Relaxed structures from a DFT study of Ti on Rh's site at the 1/2⟨110⟩ 60° dislocation in Rh (Fm-3m)

They can include metastable forms and reference structures, such as a clean host or a free molecule. Learned potentials proposed many of the starting structures, and made any amorphous part.

The defect in the dipole's cell (Rh629Ti), relaxed in PBEsol with the first 423 atoms held:
630
Lattice="40.6923 0 -0.6684 1.2043 26.2167 0.6924 0 0 8.0214" pbc="T T T"
Rh 19.523 1.009 -0.283
Rh 24.29 0.858 -0.246
Rh 25.884 3.016 -0.175
Rh 21.156 3.115 -0.21
Rh 22.783 5.244 -0.15
Rh 38.204 7.618 -0.202
Rh 30.61 3.037 -0.112
Rh 35.337 3.162 -0.056
Rh 27.461 5.187 -0.125
Rh 32.133 5.243 -0.098
Rh 36.815 5.379 -0.078
Rh 24.398 7.395 -0.107
Rh 29.011 7.377 -0.102
Rh 19.806 7.525 -0.113
Rh 33.62 7.463 -0.122
Rh 25.966 9.565 -0.075
Rh 21.406 9.667 -0.066
Rh 40.088 3.338 0.003
Rh 22.964 11.813 -0.026
Rh 23.121 18.385 0.141
Rh 2.021 7.829 0.24
Rh 22.22 22.829 0.285
Rh 23.88 24.935 0.37
Rh 0.868 5.543 0.703
Rh 2.701 1.299 0.774
Rh 7.524 1.367 0.937
Rh 4.237 3.482 0.891
Rh 17.13 1.117 1.041
Rh 12.33 1.321 1.006
Rh 9.119 3.534 1.036
Rh 40.47 7.722 1.049
Rh 21.91 0.917 1.071
Rh 23.523 3.05 1.142
Rh 18.78 3.206 1.115
Rh 13.991 3.427 1.091
Rh 5.761 5.64 1.101
Rh 28.246 3.013 1.191
Rh 25.124 5.201 1.198
Rh 29.797 5.202 1.227
Rh 20.435 5.313 1.179
Rh 34.471 5.305 1.249
Rh 15.682 5.508 1.171
Rh 10.679 5.668 1.161
Rh 22.096 7.448 1.227
Rh 26.704 7.371 1.234
Rh 31.317 7.41 1.23
Rh 35.918 7.533 1.186
Rh 17.535 7.624 1.223
Rh 13.092 7.872 1.235
Rh 32.972 3.09 1.255
Rh 37.709 3.246 1.306
Rh 39.172 5.462 1.281
Rh 8.712 7.89 1.279
Rh 23.683 9.601 1.267
Rh 28.251 9.561 1.252
Rh 19.139 9.757 1.275
Rh 14.644 9.988 1.295
Rh 10.167 10.113 1.344
Rh 25.233 11.763 1.299
Rh 20.701 11.896 1.32
Rh 16.198 12.118 1.341
Rh 4.257 7.856 1.431
Rh 5.706 10.07 1.444
Rh 7.198 12.293 1.428
Rh 11.697 12.292 1.371
Rh 22.263 14.033 1.359
Rh 17.765 14.255 1.383
Rh 13.247 14.443 1.402
Rh 8.709 14.504 1.432
Rh 19.325 16.389 1.43
Rh 14.805 16.59 1.442
Rh 2.382 25.305 1.436
Rh 2.685 12.212 1.54
Rh 4.172 14.444 1.496
Rh 5.676 16.668 1.478
Rh 10.244 16.691 1.451
Rh 20.916 18.511 1.486
Rh 16.405 18.732 1.489
Rh 7.199 18.879 1.478
Rh 11.812 18.861 1.483
Rh 22.987 20.644 1.546
Rh 18.137 20.854 1.539
Rh 4.077 21.012 1.474
Rh 13.427 21.012 1.526
Rh 8.749 21.069 1.501
Rh 5.6 23.218 1.488
Rh 7.151 25.407 1.544
Rh 1.209 9.975 1.613
Rh 19.818 22.943 1.608
Rh 15.054 23.141 1.586
Rh 10.326 23.24 1.551
Rh 11.919 25.398 1.622
Rh 21.478 25.03 1.687
Rh 16.687 25.248 1.658
Rh 0.304 1.219 2.051
Rh 1.797 3.434 2.077
Rh 5.11 1.342 2.204
Rh 9.931 1.367 2.315
Rh 6.673 3.512 2.323
Rh 3.327 5.594 2.303
Rh 24.29 0.858 2.428
Rh 19.523 1.009 2.391
Rh 14.732 1.227 2.363
Rh 16.392 3.313 2.441
Rh 11.568 3.517 2.406
Rh 25.884 3.016 2.499
Rh 21.156 3.115 2.464
Rh 22.783 5.244 2.524
Rh 27.461 5.187 2.549
Rh 18.073 5.403 2.511
Rh 13.223 5.612 2.504
Rh 8.193 5.663 2.482
Rh 38.204 7.618 2.472
Rh 30.61 3.037 2.562
Rh 35.337 3.162 2.617
Rh 32.133 5.243 2.576
Rh 36.815 5.379 2.596
Rh 24.398 7.395 2.567
Rh 29.011 7.377 2.572
Rh 19.806 7.525 2.561
Rh 33.62 7.463 2.552
Rh 15.296 7.746 2.563
Rh 10.905 7.923 2.589
Rh 25.966 9.565 2.599
Rh 21.406 9.667 2.608
Rh 16.886 9.868 2.619
Rh 22.964 11.813 2.648
Rh 40.088 3.338 2.677
Rh 6.492 7.859 2.666
Rh 7.936 10.096 2.723
Rh 12.404 10.082 2.652
Rh 18.446 12.002 2.666
Rh 13.949 12.223 2.691
Rh 9.446 12.31 2.731
Rh 20.013 14.139 2.709
Rh 15.511 14.36 2.73
Rh 4.946 12.263 2.812
Rh 6.442 14.485 2.795
Rh 10.978 14.492 2.751
Rh 21.568 16.268 2.755
Rh 17.072 16.499 2.775
Rh 7.96 16.694 2.798
Rh 12.528 16.655 2.783
Rh 23.121 18.385 2.815
Rh 18.676 18.633 2.826
Rh 4.893 18.845 2.82
Rh 14.114 18.809 2.823
Rh 9.506 18.885 2.816
Rh 6.413 21.054 2.822
Rh 3.238 23.165 2.794
Rh 4.764 25.371 2.82
Rh 2.021 7.829 2.913
Rh 3.464 10.04 2.855
Rh 20.527 20.749 2.879
Rh 15.775 20.943 2.871
Rh 11.086 21.055 2.852
Rh 17.43 23.051 2.935
Rh 7.963 23.243 2.859
Rh 12.687 23.206 2.908
Rh 9.538 25.418 2.928
Rh 22.22 22.829 2.959
Rh 23.88 24.935 3.044
Rh 19.08 25.14 3.009
Rh 14.3 25.339 2.979
Rh 2.701 1.299 3.447
Rh 0.868 5.543 3.376
Rh 7.524 1.367 3.611
Rh 4.237 3.482 3.565
Rh 21.91 0.917 3.744
Rh 17.13 1.117 3.714
Rh 12.33 1.321 3.679
Rh 9.119 3.534 3.71
Rh 40.47 7.722 3.722
Rh 23.523 3.05 3.816
Rh 18.78 3.206 3.788
Rh 13.991 3.427 3.765
Rh 15.682 5.508 3.845
Rh 5.761 5.64 3.775
Rh 10.679 5.668 3.835
Rh 28.247 3.013 3.864
Rh 32.972 3.09 3.929
Rh 25.124 5.201 3.871
Rh 29.797 5.202 3.901
Rh 20.435 5.313 3.852
Rh 34.471 5.305 3.923
Rh 22.096 7.448 3.901
Rh 26.704 7.371 3.908
Rh 31.317 7.41 3.904
Rh 35.918 7.533 3.86
Rh 17.535 7.624 3.897
Rh 13.092 7.872 3.909
Rh 23.683 9.601 3.941
Rh 28.251 9.561 3.926
Rh 19.139 9.757 3.949
Rh 37.709 3.246 3.98
Rh 39.172 5.462 3.955
Rh 8.712 7.89 3.953
Rh 14.644 9.988 3.969
Rh 10.167 10.113 4.018
Rh 25.233 11.763 3.972
Rh 20.7 11.896 3.994
Rh 16.198 12.118 4.015
Rh 11.697 12.292 4.044
Rh 22.263 14.033 4.033
Rh 4.257 7.856 4.105
Rh 5.706 10.07 4.117
Rh 7.198 12.293 4.102
Rh 17.765 14.255 4.057
Rh 13.247 14.443 4.076
Rh 8.709 14.504 4.106
Rh 19.325 16.389 4.104
Rh 14.805 16.59 4.116
Rh 10.244 16.691 4.125
Rh 4.077 21.012 4.148
Rh 2.382 25.305 4.11
Rh 2.685 12.212 4.213
Rh 4.172 14.444 4.17
Rh 5.676 16.668 4.152
Rh 20.916 18.511 4.16
Rh 16.405 18.732 4.162
Rh 7.199 18.879 4.152
Rh 11.812 18.861 4.156
Rh 22.987 20.644 4.22
Rh 18.137 20.854 4.213
Rh 13.427 21.012 4.2
Rh 8.749 21.069 4.175
Rh 5.6 23.218 4.161
Rh 10.326 23.24 4.225
Rh 7.151 25.407 4.217
Rh 1.209 9.975 4.286
Rh 19.818 22.943 4.282
Rh 15.054 23.141 4.26
Rh 16.687 25.248 4.332
Rh 11.919 25.398 4.295
Rh 21.478 25.03 4.36
Rh 0.304 1.219 4.725
Rh 1.797 3.434 4.751
Rh 5.11 1.342 4.877
Rh 14.732 1.227 5.036
Rh 9.931 1.367 4.989
Rh 6.672 3.512 4.996
Rh 3.327 5.594 4.977
Rh 24.29 0.858 5.102
Rh 19.523 1.009 5.065
Rh 21.156 3.115 5.138
Rh 16.392 3.313 5.115
Rh 11.568 3.517 5.079
Rh 38.204 7.618 5.146
Rh 25.884 3.016 5.173
Rh 30.61 3.037 5.236
Rh 22.783 5.244 5.198
Rh 27.461 5.187 5.223
Rh 32.133 5.243 5.25
Rh 18.073 5.403 5.184
Rh 13.223 5.612 5.177
Rh 8.193 5.663 5.156
Rh 24.398 7.395 5.241
Rh 29.011 7.377 5.246
Rh 19.806 7.525 5.234
Rh 33.62 7.463 5.226
Rh 15.296 7.746 5.237
Rh 35.337 3.162 5.291
Rh 40.088 3.338 5.35
Rh 36.815 5.379 5.27
Rh 6.492 7.859 5.34
Rh 10.905 7.923 5.263
Rh 25.966 9.565 5.272
Rh 21.406 9.667 5.282
Rh 16.886 9.868 5.293
Rh 12.404 10.082 5.325
Rh 22.964 11.813 5.321
Rh 18.446 12.002 5.34
Rh 7.936 10.096 5.397
Rh 13.949 12.223 5.365
Rh 9.446 12.31 5.404
Rh 20.013 14.139 5.382
Rh 15.511 14.36 5.403
Rh 10.978 14.492 5.425
Rh 21.568 16.268 5.429
Rh 17.072 16.499 5.448
Rh 3.464 10.04 5.529
Rh 4.946 12.263 5.486
Rh 6.442 14.485 5.469
Rh 7.96 16.694 5.472
Rh 12.528 16.655 5.456
Rh 23.121 18.385 5.488
Rh 18.676 18.633 5.5
Rh 4.893 18.845 5.494
Rh 14.114 18.809 5.497
Rh 9.506 18.885 5.49
Rh 15.775 20.943 5.544
Rh 6.413 21.054 5.496
Rh 11.086 21.055 5.526
Rh 3.238 23.165 5.468
Rh 7.963 23.243 5.533
Rh 4.764 25.371 5.494
Rh 2.021 7.829 5.587
Rh 20.527 20.749 5.552
Rh 22.22 22.829 5.633
Rh 17.43 23.051 5.608
Rh 12.687 23.206 5.582
Rh 9.538 25.418 5.602
Rh 23.88 24.935 5.718
Rh 19.08 25.14 5.682
Rh 14.3 25.339 5.653
Rh 0.868 5.543 6.05
Rh 2.701 1.299 6.121
Rh 4.237 3.482 6.239
Rh 7.524 1.367 6.284
Rh 21.91 0.917 6.418
Rh 17.13 1.117 6.388
Rh 12.33 1.321 6.353
Rh 13.991 3.427 6.438
Rh 9.119 3.534 6.383
Rh 5.761 5.64 6.449
Rh 40.47 7.722 6.396
Rh 23.523 3.05 6.489
Rh 28.247 3.013 6.538
Rh 18.78 3.206 6.462
Rh 25.124 5.201 6.545
Rh 20.435 5.313 6.526
Rh 15.682 5.508 6.518
Rh 10.679 5.668 6.509
Rh 35.918 7.533 6.533
Rh 32.972 3.09 6.603
Rh 29.797 5.202 6.575
Rh 34.471 5.305 6.596
Rh 39.172 5.462 6.629
Rh 22.096 7.448 6.574
Rh 26.704 7.371 6.581
Rh 31.317 7.41 6.577
Rh 17.535 7.624 6.571
Rh 8.712 7.89 6.627
Rh 13.092 7.872 6.583
Rh 23.683 9.601 6.614
Rh 28.251 9.561 6.599
Rh 19.139 9.757 6.622
Rh 14.644 9.988 6.643
Rh 25.233 11.763 6.646
Rh 37.709 3.246 6.654
Rh 10.167 10.113 6.691
Rh 20.701 11.896 6.667
Rh 16.198 12.118 6.689
Rh 11.697 12.292 6.718
Rh 22.263 14.033 6.706
Rh 17.765 14.255 6.731
Rh 4.257 7.856 6.778
Rh 5.706 10.071 6.791
Rh 7.198 12.293 6.775
Rh 4.172 14.444 6.843
Rh 13.247 14.443 6.75
Rh 8.709 14.504 6.78
Rh 19.325 16.389 6.778
Rh 14.805 16.59 6.79
Rh 5.676 16.668 6.826
Rh 10.244 16.691 6.799
Rh 20.916 18.511 6.834
Rh 16.405 18.732 6.836
Rh 7.199 18.879 6.826
Rh 11.812 18.861 6.83
Rh 4.077 21.012 6.821
Rh 8.749 21.069 6.848
Rh 5.6 23.218 6.835
Rh 2.382 25.305 6.784
Rh 2.685 12.212 6.887
Rh 22.987 20.644 6.893
Rh 18.137 20.854 6.886
Rh 13.427 21.012 6.874
Rh 15.054 23.141 6.934
Rh 10.326 23.24 6.898
Rh 7.151 25.407 6.891
Rh 1.209 9.975 6.96
Rh 19.818 22.943 6.956
Rh 21.478 25.03 7.035
Rh 16.687 25.248 7.006
Rh 11.919 25.398 6.969
Rh 0.304 1.219 7.398
Rh 1.797 3.434 7.424
Rh 5.11 1.342 7.551
Rh 14.732 1.227 7.71
Rh 9.931 1.367 7.662
Rh 6.672 3.512 7.67
Rh 3.327 5.594 7.651
Rh 16.392 3.313 7.788
Rh 11.568 3.517 7.753
Rh 8.193 5.663 7.829
Rh 18.073 5.403 7.858
Rh 13.223 5.612 7.851
Rh 15.296 7.746 7.911
Rh 10.905 7.924 7.936
Rh 6.492 7.859 8.014
Rh 16.886 9.868 7.967
Rh 12.404 10.082 7.999
Rh 18.446 12.002 8.014
Rh 13.949 12.223 8.038
Rh 7.936 10.096 8.07
Rh 9.446 12.31 8.078
Rh 20.013 14.139 8.057
Rh 15.511 14.36 8.078
Rh 6.442 14.485 8.143
Rh 10.978 14.492 8.1
Rh 21.568 16.268 8.102
Rh 17.072 16.499 8.123
Rh 7.96 16.694 8.146
Rh 12.528 16.655 8.131
Rh 3.238 23.165 8.142
Rh 3.464 10.04 8.202
Rh 4.946 12.263 8.16
Rh 18.676 18.633 8.174
Rh 4.893 18.845 8.168
Rh 14.114 18.809 8.171
Rh 9.506 18.885 8.164
Rh 20.527 20.749 8.227
Rh 15.775 20.943 8.219
Rh 6.413 21.054 8.171
Rh 11.086 21.055 8.2
Rh 7.963 23.243 8.207
Rh 4.764 25.371 8.168
Rh 17.43 23.051 8.283
Rh 12.687 23.206 8.256
Rh 14.3 25.339 8.327
Rh 9.538 25.418 8.276
Rh 19.08 25.14 8.357
Rh 39.64 9.877 -0.3
Rh 29.057 0.851 -0.173
Rh 35.098 9.699 -0.169
Rh 36.58 11.944 -0.229
Rh 33.528 14.049 -0.155
Rh 33.827 0.948 -0.064
Rh 30.534 9.587 -0.101
Rh 27.502 11.751 -0.055
Rh 32.04 11.811 -0.117
Rh 30.512 16.192 -0.053
Rh 38.596 1.121 0.006
Rh 24.515 13.964 0.007
Rh 29.015 13.965 -0.047
Rh 26.046 16.141 0.037
Rh 31.977 18.418 -0.007
Rh 27.499 18.366 0.106
Rh 25.529 20.587 0.217
Rh 30.441 20.618 0.271
Rh 27.089 22.722 0.34
Rh 28.683 24.89 0.436
Rh 31.965 22.783 0.466
Rh 35.33 20.702 0.639
Rh 33.507 24.954 0.594
Rh 36.828 22.929 0.701
Rh 38.298 25.127 0.698
Rh 40.086 20.876 0.78
Rh 41.565 23.092 0.762
Rh 40.325 14.306 0.942
Rh 38.706 18.637 0.907
Rh 38.846 12.042 1.031
Rh 37.264 16.376 1.007
Rh 26.671 0.839 1.119
Rh 37.373 9.778 1.111
Rh 35.794 14.117 1.098
Rh 31.446 0.885 1.225
Rh 32.818 9.635 1.208
Rh 34.31 11.876 1.171
Rh 31.261 13.98 1.245
Rh 32.757 16.236 1.214
Ti 34.203 18.472 1.15
Rh 36.209 1.031 1.309
Rh 29.771 11.774 1.258
Rh 26.766 13.945 1.322
Rh 28.279 16.162 1.334
Rh 23.808 16.174 1.4
Rh 29.722 18.398 1.397
Rh 1.113 16.555 1.547
Rh 25.307 18.331 1.465
Rh 2.592 18.792 1.496
Rh 28.015 20.592 1.572
Rh 24.641 22.739 1.644
Rh 32.835 20.648 1.708
Rh 29.535 22.747 1.724
Rh 26.278 24.889 1.734
Rh 31.097 24.917 1.837
Rh 34.402 22.807 1.956
Rh 35.898 25.031 1.994
Rh 37.726 20.791 2.09
Rh 39.195 23.007 2.073
Rh 40.691 25.221 2.068
Rh 40.99 18.722 2.192
Rh 41.111 12.136 2.287
Rh 39.53 16.475 2.272
Rh 36.42 18.525 2.296
Rh 39.64 9.877 2.374
Rh 36.58 11.944 2.44
Rh 38.057 14.212 2.354
Rh 35.007 16.272 2.439
Rh 29.057 0.85 2.502
Rh 35.098 9.698 2.504
Rh 33.529 14.05 2.515
Rh 33.827 0.948 2.61
Rh 30.534 9.586 2.573
Rh 27.502 11.751 2.619
Rh 32.039 11.809 2.559
Rh 29.014 13.965 2.628
Rh 30.508 16.187 2.616
Rh 38.599 1.123 2.679
Rh 24.515 13.964 2.681
Rh 26.046 16.141 2.71
Rh 31.944 18.405 2.666
Rh 3.393 16.621 2.843
Rh 27.498 18.365 2.777
Rh 1.74 20.951 2.799
Rh 1.902 14.384 2.884
Rh 25.528 20.587 2.891
Rh 30.437 20.614 2.947
Rh 27.088 22.723 3.013
Rh 28.683 24.89 3.11
Rh 31.961 22.785 3.153
Rh 35.331 20.701 3.323
Rh 33.507 24.954 3.267
Rh 36.808 22.911 3.371
Rh 41.566 23.093 3.436
Rh 38.299 25.128 3.372
Rh 40.086 20.878 3.452
Rh 40.326 14.304 3.615
Rh 38.713 18.636 3.583
Rh 38.847 12.041 3.704
Rh 37.262 16.378 3.684
Rh 26.671 0.839 3.793
Rh 37.373 9.782 3.786
Rh 34.307 11.866 3.844
Rh 35.797 14.094 3.784
Rh 34.197 18.407 3.793
Rh 31.445 0.885 3.898
Rh 32.817 9.633 3.882
Rh 29.769 11.771 3.932
Rh 31.269 13.993 3.916
Rh 32.753 16.22 3.878
Rh 36.209 1.031 3.983
Rh 26.766 13.945 3.997
Rh 28.276 16.159 4.008
Rh 23.809 16.174 4.074
Rh 25.31 18.331 4.142
Rh 29.703 18.404 4.086
Rh 1.115 16.555 4.22
Rh 2.591 18.792 4.171
Rh 28.002 20.595 4.246
Rh 24.64 22.739 4.318
Rh 32.868 20.651 4.387
Rh 29.529 22.744 4.399
Rh 26.278 24.889 4.408
Rh 31.095 24.913 4.51
Rh 34.403 22.811 4.629
Rh 39.192 23.007 4.745
Rh 35.901 25.031 4.668
Rh 40.69 25.221 4.742
Rh 37.725 20.787 4.764
Rh 39.534 16.469 4.944
Rh 40.984 18.722 4.866
Rh 39.641 9.876 5.048
Rh 41.112 12.136 4.961
Rh 38.064 14.21 5.026
Rh 36.434 18.526 5.003
Rh 36.579 11.948 5.116
Rh 35.006 16.28 5.122
Rh 29.058 0.848 5.174
Rh 30.534 9.587 5.247
Rh 35.098 9.697 5.178
Rh 32.038 11.812 5.232
Rh 33.529 14.046 5.193
Rh 33.827 0.948 5.284
Rh 27.502 11.751 5.293
Rh 29.017 13.964 5.301
Rh 30.511 16.192 5.29
Rh 31.961 18.408 5.315
Rh 38.598 1.123 5.353
Rh 24.514 13.964 5.355
Rh 26.045 16.141 5.385
Rh 3.394 16.62 5.517
Rh 27.503 18.365 5.457
Rh 1.74 20.951 5.472
Rh 1.902 14.383 5.558
Rh 25.521 20.588 5.566
Rh 30.439 20.613 5.619
Rh 27.086 22.722 5.688
Rh 31.965 22.772 5.817
Rh 28.682 24.89 5.784
Rh 33.505 24.954 5.94
Rh 35.333 20.704 5.996
Rh 36.811 22.912 6.048
Rh 38.299 25.128 6.044
Rh 40.089 20.879 6.128
Rh 41.566 23.093 6.109
Rh 38.718 18.636 6.241
Rh 40.326 14.304 6.291
Rh 38.847 12.041 6.379
Rh 35.799 14.1 6.44
Rh 37.266 16.372 6.351
Rh 26.672 0.838 6.467
Rh 37.373 9.781 6.457
Rh 34.308 11.868 6.52
Rh 34.192 18.42 6.522
Rh 31.446 0.884 6.572
Rh 32.817 9.633 6.556
Rh 29.769 11.772 6.605
Rh 31.268 13.998 6.594
Rh 32.754 16.228 6.562
Rh 36.21 1.032 6.657
Rh 26.766 13.944 6.67
Rh 23.808 16.173 6.748
Rh 28.277 16.158 6.683
Rh 29.714 18.4 6.742
Rh 25.307 18.33 6.812
Rh 2.588 18.792 6.842
Rh 1.115 16.554 6.895
Rh 28.01 20.595 6.92
Rh 24.64 22.739 6.992
Rh 32.882 20.659 7.07
Rh 29.534 22.746 7.072
Rh 26.277 24.889 7.082
Rh 31.095 24.917 7.183
Rh 34.406 22.819 7.307
Rh 35.9 25.032 7.34
Rh 37.728 20.789 7.44
Rh 39.196 23.009 7.418
Rh 40.692 25.223 7.416
Rh 40.99 18.722 7.542
Rh 41.112 12.136 7.635
Rh 39.53 16.475 7.618
Rh 38.058 14.21 7.701
Rh 36.457 18.522 7.665
Rh 35.002 16.297 7.808
Rh 1.74 20.951 8.147
Rh 1.902 14.384 8.232
Rh 3.393 16.621 8.19
